Relaxed structures: P6/mmm VB2(10-12) on Fm-3m TiN(100)

1 cell of VB2(10-12) on 2 of TiN(100), with [1-210] along [011]; the film is strained by +0.2% and +0.1% in the plane and +0.1% along its normal. The learned potential PET-MAD placed the film on the substrate, for up to three pairs of terminations. DFT then relaxed up to 6 Å on each side of the interface, with the rest of the substrate held and the rest of the film rigid, and the same atoms of each slab alone.

The strained slab of P6/mmm VB2(10-12) alone (16 B and 8 V atoms), relaxed in r2SCAN+rVV10:
24
Lattice="2.9929 0 0 0 5.9858 0 0 0 23.04" pbc="T T F"
V 1.497 4.628 6.717
B 1.497 2.403 7.004
B 0 3.121 7.139
V 0 0.987 7.907
B 0 4.689 8.223
B 1.497 5.456 8.696
V 1.497 3.22 9.182
B 1.497 0.967 9.564
B 0.001 1.714 9.993
V 0.001 5.442 10.434
B 0.001 3.197 10.87
B 1.497 3.934 11.303
V 1.497 1.693 11.738
B 1.497 5.421 12.168
B 0.001 0.177 12.594
V 0 3.932 13.027
B 0 1.679 13.448
B 1.496 2.445 13.883
V 1.497 0.164 14.283
B 1.496 3.913 14.886
B 0 4.638 15.351
V 2.992 2.314 15.515
B 0 0.2 16.1
B 1.497 1.02 16.318
